Relaxed structures from a DFT study of CH3N(C)CH2 adsorbed on Ni(111)

They can include metastable forms and reference structures, such as a clean host or a free molecule. Learned potentials proposed many of the starting structures, and made any amorphous part.

A slab (C3H5NNi64, net moment 38 μB), relaxed in rev-vdW-DF2 with the first 32 atoms held:
73
Lattice="9.8909 0 0 -4.9455 8.5658 0 0 0 22.5" pbc="T T F"
Ni 0 0 6
Ni 2.473 0 6
Ni 4.946 0 6
Ni 7.418 0 6
Ni -1.236 2.141 6
Ni 1.236 2.141 6
Ni 3.709 2.141 6
Ni 6.182 2.141 6
Ni -2.473 4.283 6
Ni 0 4.283 6
Ni 2.473 4.283 6
Ni 4.946 4.283 6
Ni -3.709 6.424 6
Ni -1.236 6.424 6
Ni 1.236 6.424 6
Ni 3.709 6.424 6
Ni 0 1.428 8.019
Ni 2.473 1.428 8.019
Ni 4.946 1.428 8.019
Ni 7.418 1.428 8.019
Ni -1.236 3.569 8.019
Ni 1.236 3.569 8.019
Ni 3.709 3.569 8.019
Ni 6.182 3.569 8.019
Ni -2.473 5.71 8.019
Ni 0 5.71 8.019
Ni 2.473 5.71 8.019
Ni 4.946 5.71 8.019
Ni -3.709 7.852 8.019
Ni -1.236 7.852 8.019
Ni 1.236 7.852 8.019
Ni 3.709 7.852 8.019
Ni 1.24 0.702 10.029
Ni 3.719 0.704 10.024
Ni 6.194 0.706 10.027
Ni 8.656 0.712 10.031
Ni 0.003 2.85 10.032
Ni 2.479 2.852 10.029
Ni 4.951 2.855 10.032
Ni -1.246 4.987 10.05
Ni 1.233 4.995 10.026
Ni 3.711 5.003 10.044
Ni 6.185 4.994 10.011
Ni -2.462 7.133 10.014
Ni 0.01 7.128 10.029
Ni 4.936 7.128 10.042
Ni 7.422 2.866 10.052
Ni 2.494 7.125 10.058
Ni 0.002 0.009 12.019
Ni 2.488 0.006 12.023
Ni -1.23 2.137 12.037
Ni 1.235 2.13 12.034
Ni 3.697 2.106 12.019
Ni 6.193 2.094 12.022
Ni 4.898 4.224 12.04
Ni 0.001 4.27 12.033
Ni 2.436 4.259 12.011
Ni -1.196 6.437 12.025
Ni 1.246 6.415 12.03
Ni -3.676 6.475 12.027
Ni 0.011 8.558 12.029
Ni 2.483 8.553 12.035
Ni -2.456 4.266 12.177
Ni 3.711 6.409 12.223
C 6.159 5.083 13.203
N 5.183 4.955 14.136
C 4.119 5.973 14.099
H 3.237 5.579 14.623
H 4.467 6.909 14.565
H 6.05 3.28 15.04
C 5.261 4.012 15.253
H 4.296 3.496 15.355
H 5.489 4.556 16.184

A slab (C3H5NNi64, net moment 37.9 μB), relaxed in rev-vdW-DF2 with the first 32 atoms held:
73
Lattice="9.8909 0 0 -4.9455 8.5658 0 0 0 22.5" pbc="T T F"
Ni 0 0 6
Ni 2.473 0 6
Ni 4.946 0 6
Ni 7.418 0 6
Ni -1.236 2.141 6
Ni 1.236 2.141 6
Ni 3.709 2.141 6
Ni 6.182 2.141 6
Ni -2.473 4.283 6
Ni 0 4.283 6
Ni 2.473 4.283 6
Ni 4.946 4.283 6
Ni -3.709 6.424 6
Ni -1.236 6.424 6
Ni 1.236 6.424 6
Ni 3.709 6.424 6
Ni 0 1.428 8.019
Ni 2.473 1.428 8.019
Ni 4.946 1.428 8.019
Ni 7.418 1.428 8.019
Ni -1.236 3.569 8.019
Ni 1.236 3.569 8.019
Ni 3.709 3.569 8.019
Ni 6.182 3.569 8.019
Ni -2.473 5.71 8.019
Ni 0 5.71 8.019
Ni 2.473 5.71 8.019
Ni 4.946 5.71 8.019
Ni -3.709 7.852 8.019
Ni -1.236 7.852 8.019
Ni 1.236 7.852 8.019
Ni 3.709 7.852 8.019
Ni 1.245 0.701 10.028
Ni 6.178 0.712 10.023
Ni 8.662 0.707 10.016
Ni 0.008 2.845 10.022
Ni 2.482 2.845 10.024
Ni 7.421 2.847 10.032
Ni 4.944 2.854 10.034
Ni -1.231 4.993 10.028
Ni 1.242 5 10.033
Ni 6.182 4.994 10.031
Ni -2.476 7.135 10.03
Ni 0.007 7.138 10.041
Ni 2.481 7.135 10.033
Ni 3.728 0.697 10.059
Ni 3.709 5.008 10.051
Ni 4.93 7.125 10.054
Ni 0.011 0.001 12.015
Ni 7.451 0.055 12.032
Ni -1.222 2.146 12.02
Ni 1.24 2.127 12.029
Ni 3.708 2.131 12.033
Ni 6.18 2.179 12.029
Ni -0.013 4.245 12.016
Ni 2.483 4.232 12.01
Ni 4.948 4.282 12.032
Ni 7.419 4.28 12.032
Ni -1.27 6.402 12.018
Ni 6.178 6.419 12.035
Ni -2.471 8.557 12.036
Ni 1.224 6.336 12.066
Ni 4.931 0.006 12.172
Ni 3.71 6.411 12.215
C 1.328 7.883 13.206
C 3.109 6.524 14.082
N 1.69 6.919 14.098
H 3.214 5.564 14.606
H 3.73 7.304 14.553
H -0.196 6.822 15.001
C 0.833 6.506 15.214
H 0.871 5.412 15.308
H 1.19 6.971 16.146

A slab (C3H5NNi64, net moment 37.5 μB), relaxed in rev-vdW-DF2 with the first 32 atoms held:
73
Lattice="9.8909 0 0 -4.9455 8.5658 0 0 0 22.5" pbc="T T F"
Ni 0 0 6
Ni 2.473 0 6
Ni 4.946 0 6
Ni 7.418 0 6
Ni -1.236 2.141 6
Ni 1.236 2.141 6
Ni 3.709 2.141 6
Ni 6.182 2.141 6
Ni -2.473 4.283 6
Ni 0 4.283 6
Ni 2.473 4.283 6
Ni 4.946 4.283 6
Ni -3.709 6.424 6
Ni -1.236 6.424 6
Ni 1.236 6.424 6
Ni 3.709 6.424 6
Ni 0 1.428 8.019
Ni 2.473 1.428 8.019
Ni 4.946 1.428 8.019
Ni 7.418 1.428 8.019
Ni -1.236 3.569 8.019
Ni 1.236 3.569 8.019
Ni 3.709 3.569 8.019
Ni 6.182 3.569 8.019
Ni -2.473 5.71 8.019
Ni 0 5.71 8.019
Ni 2.473 5.71 8.019
Ni 4.946 5.71 8.019
Ni -3.709 7.852 8.019
Ni -1.236 7.852 8.019
Ni 1.236 7.852 8.019
Ni 3.709 7.852 8.019
Ni 1.242 0.713 10.032
Ni 3.713 0.714 10.015
Ni 6.182 0.718 10.021
Ni 8.664 0.708 10.033
Ni 4.943 2.86 10.028
Ni 7.419 2.86 10.024
Ni -1.232 4.987 10.034
Ni 1.239 4.988 10.031
Ni 3.71 4.987 10.029
Ni -2.47 7.127 10.022
Ni 0 7.136 10.031
Ni 2.478 7.136 10.027
Ni 4.954 7.136 10.04
Ni 0.015 2.839 10.051
Ni 2.459 2.838 10.055
Ni 6.182 5.014 10.057
Ni 3.723 2.139 12.016
Ni 6.176 2.143 12.028
Ni 8.618 2.164 12.009
Ni 0.007 4.274 12.031
Ni 2.474 4.27 12.035
Ni 4.944 4.28 12.036
Ni 7.417 4.278 12.033
Ni -1.196 6.393 12.03
Ni 1.241 6.414 12.03
Ni 3.678 6.395 12.017
Ni -2.401 8.556 12.03
Ni 0.019 8.563 12.021
Ni 2.439 8.564 12.015
Ni 9.816 0.024 12.065
Ni 1.232 2.135 12.213
Ni 6.186 6.394 12.17
C -3.626 7.896 13.201
N 0.646 0.128 14.081
C 1.023 1.552 14.076
H 2.009 1.69 14.548
H 0.246 2.124 14.601
H 4.55 7.11 14.97
C 4.791 8.158 15.188
H 8.809 0.175 15.272
H -4.527 8.232 16.125

A slab (C3H5NNi64, net moment 37.8 μB), relaxed in rev-vdW-DF2 with the first 32 atoms held:
73
Lattice="9.8909 0 0 -4.9455 8.5658 0 0 0 22.5" pbc="T T F"
Ni 0 0 6
Ni 2.473 0 6
Ni 4.946 0 6
Ni 7.418 0 6
Ni -1.236 2.141 6
Ni 1.236 2.141 6
Ni 3.709 2.141 6
Ni 6.182 2.141 6
Ni -2.473 4.283 6
Ni 0 4.283 6
Ni 2.473 4.283 6
Ni 4.946 4.283 6
Ni -3.709 6.424 6
Ni -1.236 6.424 6
Ni 1.236 6.424 6
Ni 3.709 6.424 6
Ni 0 1.428 8.019
Ni 2.473 1.428 8.019
Ni 4.946 1.428 8.019
Ni 7.418 1.428 8.019
Ni -1.236 3.569 8.019
Ni 1.236 3.569 8.019
Ni 3.709 3.569 8.019
Ni 6.182 3.569 8.019
Ni -2.473 5.71 8.019
Ni 0 5.71 8.019
Ni 2.473 5.71 8.019
Ni 4.946 5.71 8.019
Ni -3.709 7.852 8.019
Ni -1.236 7.852 8.019
Ni 1.236 7.852 8.019
Ni 3.709 7.852 8.019
Ni 1.242 0.71 10.033
Ni 3.713 0.709 10.011
Ni 6.188 0.715 10.015
Ni 8.656 0.719 10.024
Ni 4.939 2.841 10.049
Ni 0.003 2.862 10.026
Ni 7.42 2.86 10.03
Ni 1.241 4.99 10.031
Ni 3.712 4.99 10.033
Ni 6.184 4.986 10.026
Ni -2.461 7.13 10.044
Ni -0.007 7.127 10.042
Ni 2.47 7.138 10.028
Ni 4.951 7.136 10.028
Ni 2.488 2.844 10.053
Ni -1.232 5.015 10.058
Ni -1.233 2.145 12.029
Ni 1.204 2.164 12.02
Ni 6.22 2.157 12.026
Ni -2.471 4.287 12.029
Ni 0 4.29 12.036
Ni 2.476 4.278 12.038
Ni 4.943 4.278 12.033
Ni 1.255 6.411 12.02
Ni 3.704 6.417 12.032
Ni 6.147 6.395 12.01
Ni -2.542 8.542 12.043
Ni 0.067 8.555 12.026
Ni 2.493 8.563 12.023
Ni 4.913 8.563 12.019
Ni 3.711 2.152 12.174
Ni -1.242 6.426 12.224
C 3.782 0.642 13.201
C -1.422 6.996 14.097
N -1.781 8.425 14.123
H -2.206 6.428 14.619
H -0.439 6.838 14.569
H 2.136 1.447 15.017
C 2.374 0.398 15.232
H -3.502 8.385 15.323
H 2.949 0.322 16.169

A slab (C3H5NNi64, net moment 38.1 μB), relaxed in rev-vdW-DF2 with the first 32 atoms held:
73
Lattice="9.8909 0 0 -4.9455 8.5658 0 0 0 22.5" pbc="T T F"
Ni 0 0 6
Ni 2.473 0 6
Ni 4.946 0 6
Ni 7.418 0 6
Ni -1.236 2.141 6
Ni 1.236 2.141 6
Ni 3.709 2.141 6
Ni 6.182 2.141 6
Ni -2.473 4.283 6
Ni 0 4.283 6
Ni 2.473 4.283 6
Ni 4.946 4.283 6
Ni -3.709 6.424 6
Ni -1.236 6.424 6
Ni 1.236 6.424 6
Ni 3.709 6.424 6
Ni 0 1.428 8.019
Ni 2.473 1.428 8.019
Ni 4.946 1.428 8.019
Ni 7.418 1.428 8.019
Ni -1.236 3.569 8.019
Ni 1.236 3.569 8.019
Ni 3.709 3.569 8.019
Ni 6.182 3.569 8.019
Ni -2.473 5.71 8.019
Ni 0 5.71 8.019
Ni 2.473 5.71 8.019
Ni 4.946 5.71 8.019
Ni -3.709 7.852 8.019
Ni -1.236 7.852 8.019
Ni 1.236 7.852 8.019
Ni 3.709 7.852 8.019
Ni 1.242 0.715 10.028
Ni 3.717 0.71 10.032
Ni 6.187 0.711 10.031
Ni 8.659 0.709 10.031
Ni 0.01 2.853 10.024
Ni 2.475 2.858 10.03
Ni 4.948 2.855 10.03
Ni 7.427 2.855 10.03
Ni -1.221 4.992 10.036
Ni 1.242 5.009 10.041
Ni 3.703 4.991 10.037
Ni 6.186 4.995 10.03
Ni -2.465 7.135 10.022
Ni 2.467 7.131 10.048
Ni 4.947 7.135 10.024
Ni 0.016 7.131 10.05
Ni 4.936 0.026 12.027
Ni 7.442 0.028 12.026
Ni -1.234 2.139 12.028
Ni 1.243 2.107 12.026
Ni 3.719 2.143 12.028
Ni 6.188 2.151 12.03
Ni 4.955 4.28 12.029
Ni 7.416 4.282 12.03
Ni -3.703 6.424 12.027
Ni -1.267 6.435 12.007
Ni 3.752 6.435 12.011
Ni -4.936 8.565 12.028
Ni -2.47 8.564 12.027
Ni -0.021 4.247 12.079
Ni 2.495 4.26 12.096
Ni 1.252 6.513 12.226
C 1.214 4.922 13.266
C 1.208 6.848 14.21
N 1.195 5.417 14.504
H 0.284 7.345 14.544
H 2.114 7.346 14.581
H 0.854 3.692 15.607
C 0.736 4.778 15.718
H -0.33 5.007 15.896
H 1.329 5.132 16.572
